Relaxed point defects in BiRuO4 (P21/c)

Each is one defect in a periodic cell, named by the atoms that it adds and removes. Nearby atoms may have rearranged, and its site needn't be the most stable one. Unless it was free, the lattice is the bulk crystal's, which may come from another functional.

One interstitial H atom (Bi16HO64Ru16, net moment 1 μB), relaxed in r2SCAN with the lattice free:
97
Lattice="1.3236 -5.5128 -7.4072 -1.6851 -5.5339 7.3589 -10.4669 -0.4797 -21.8394" pbc="T T T"
O -9.343 -5.957 -24.263
O -6.922 -5.478 -23.545
Bi -9.08 -4.288 -22.656
O -8.179 -7.675 -22.257
O -9.601 -5.731 -20.939
O -10.188 -8.402 -20.65
O -10.021 -2.892 -20.622
Ru -8.61 -7.214 -20.439
O -6.91 -6.297 -20.352
Ru -6.105 -4.615 -19.778
O -7.619 -3.503 -19.813
O -7.828 -8.964 -19.599
Bi -10.403 -10.221 -19.036
Bi -10.242 -4.608 -19.003
H -7.756 -8.725 -18.649
O -8.978 -6.731 -18.608
O -8.767 -1.228 -18.567
O -6.371 -5.017 -17.904
Bi -5.101 -7.097 -17.514
O -10.535 -8.523 -17.231
O -10.344 -3.009 -17.199
O -3.369 -5.709 -17.018
O -10.863 -5.956 -16.87
O -7.754 -8.339 -16.811
Ru -9.245 -7.138 -16.747
Ru -9.048 -1.632 -16.712
O -7.609 -2.823 -16.634
O -8.443 -5.488 -16.152
Ru -6.941 -10.031 -16.13
Ru -6.785 -4.488 -16.093
O -5.153 -3.36 -15.861
O -5.786 -6.005 -15.597
Bi -10.605 -4.33 -15.258
O -9.658 -7.698 -14.919
O -7.353 -9.615 -14.26
O -7.2 -4.152 -14.191
Bi -6.242 -7.483 -13.889
Bi -6.07 -1.934 -13.832
O -3.555 -5.519 -13.66
O -10.994 -5.764 -13.521
O -4.182 -8.196 -13.398
Ru -10.016 -7.307 -13.031
O -8.353 -6.421 -12.917
Ru -7.486 -4.716 -12.394
O -5.911 -5.874 -12.246
O -6.498 -8.784 -11.936
O -6.234 -3.271 -11.908
Bi -4.211 -4.402 -11.737
O -2.956 -6.538 -11.355
O -7.818 -5.018 -10.524
Bi -6.575 -7.128 -10.119
O -4.556 -8.288 -9.976
O -4.359 -2.763 -9.951
O -4.86 -5.718 -9.631
Ru -3.249 -6.907 -9.496
O -2.443 -5.245 -8.92
Ru -0.79 -4.234 -8.885
O -6.648 -3.363 -8.481
O 0.222 -5.75 -8.386
O -7.268 -6.025 -8.194
Bi -4.773 -9.617 -8.026
Bi -4.594 -4.085 -7.988
O -3.697 -7.441 -7.667
O -3.516 -1.917 -7.639
O -1.165 -3.844 -7.014
Bi -0.269 -7.2 -6.682
O -5.068 -5.531 -6.283
O -5.69 -8.184 -6.005
Ru -4.06 -7.056 -5.793
Ru -3.895 -1.531 -5.759
O -2.409 -6.054 -5.743
Ru -1.79 -9.91 -5.203
O -3.245 -8.719 -5.237
Ru -1.61 -4.376 -5.184
O -3.076 -3.218 -5.211
O 0.013 -5.577 -5.053
O -7.489 -5.843 -4.874
O -0.495 -8.53 -4.717
O -0.325 -2.997 -4.701
Bi -5.742 -4.473 -4.368
O -4.474 -6.518 -3.976
O -2.086 -10.303 -3.341
O -1.885 -4.784 -3.315
Bi -0.629 -6.832 -2.926
Bi -0.44 -1.321 -2.913
O -3.294 -8.097 -2.086
Ru -4.755 -6.922 -2.106
O -3.119 -2.585 -2.053
O -3.959 -5.241 -1.547
Ru -2.298 -4.244 -1.501
O -0.855 -8.634 -1.317
O -0.668 -3.11 -1.294
O -1.3 -5.773 -1.011
O -2.663 -3.873 0.376
Bi -1.789 -7.207 0.715
O -3.908 -6.077 1.637
O -1.501 -5.585 2.353

One Bi vacancy (Bi15O64Ru16, net moment 0.4 μB), relaxed in r2SCAN:
95
Lattice="1.4264 5.4677 -7.4175 1.4264 -5.4677 -7.4175 -17.8091 0 14.9844" pbc="T T T"
O 1.471 -0.077 -12.406
O -0.395 0.648 -10.717
Bi 0.966 -1.264 -10.305
O -2.443 0.248 -8.955
Ru -0.813 1.227 -8.883
O 0.85 -3.078 -8.658
O 0.863 2.345 -8.717
O 0.204 -0.274 -8.38
O -1.092 -3.846 -7.018
O -1.102 1.666 -7.009
Bi 0.027 -1.76 -6.631
Bi -0.053 3.827 -6.58
O -5.047 -0.236 -6.373
Ru -3.848 -1.68 -5.884
O -2.313 -0.554 -5.83
O -3.164 -3.39 -5.274
Ru -1.463 -4.387 -5.17
Ru -1.48 1.056 -5.183
O -3.054 2.161 -5.219
O 0.157 -0.049 -5.048
O -7.329 0.341 -4.903
O -0.574 -2.828 -4.692
O -0.307 2.493 -4.669
Bi -5.288 1.031 -4.408
O -4.247 -1.113 -4.04
O -1.792 0.647 -3.317
O -9.279 1.116 -3.255
Bi -0.42 -1.4 -2.851
Bi -8.246 -1.032 -2.913
O -5.622 2.49 -2.659
O -5.603 -2.992 -2.648
O -6.198 -0.351 -2.382
Ru -4.542 -1.515 -2.155
Ru -4.548 3.96 -2.155
O -2.926 -2.501 -2.09
O -2.943 2.946 -2.1
O -3.847 0.235 -1.564
O -11.182 0.543 -1.461
Ru -2.21 1.214 -1.496
Ru -9.659 1.671 -1.414
O -8.053 -2.687 -1.291
O -8.026 2.783 -1.281
O -1.174 -0.27 -0.982
O -8.458 0.241 -0.934
Bi -6.303 -4.096 -0.774
Bi -6.281 1.37 -0.781
O -4.977 -2.072 -0.327
O -4.953 3.4 -0.329
O -9.988 -3.396 0.447
O -9.939 2.052 0.458
Bi -8.662 -1.379 0.9
Bi -8.675 4.088 0.918
O -6.492 -0.249 1.045
O -13.871 0.17 1.109
O -6.915 -2.795 1.387
O -6.921 2.697 1.367
Ru -5.282 -1.669 1.542
O -3.734 -0.59 1.581
Ru -12.823 -1.148 1.702
O -11.163 -0.178 1.684
O -11.992 -2.911 2.237
O -11.88 2.646 2.193
Ru -10.42 -3.941 2.27
Ru -10.417 1.519 2.292
O -8.792 0.329 2.493
O -9.307 -2.473 2.78
O -9.252 2.962 2.812
Bi -6.718 1.058 2.989
O -5.68 -1.085 3.382
O -13.159 -0.775 3.49
O -10.734 1.096 4.161
Bi -9.661 -1.05 4.521
O -14.62 -2.552 4.888
O -14.661 3.013 4.87
O -7.629 -0.351 5.053
Ru -13.468 -1.068 5.324
O -11.877 -2.161 5.377
O -15.123 -0.055 5.363
O -11.912 3.307 5.369
Ru -13.51 4.398 5.378
O -12.687 0.578 5.996
Ru -11.111 1.674 5.997
O -9.919 0.244 6.488
Bi -14.88 1.683 6.742
Bi -14.932 -3.693 6.916
O -13.765 -1.663 7.181
O -13.82 3.822 7.202
O -15.184 0.311 8.532
O -15.74 -2.331 8.737
O -15.826 3.074 8.869
Ru -14.179 -1.217 9.078
O -12.542 -0.181 9.134
Bi -15.909 1.356 10.452
O -14.617 -0.642 10.884
O -16.513 0.074 12.66
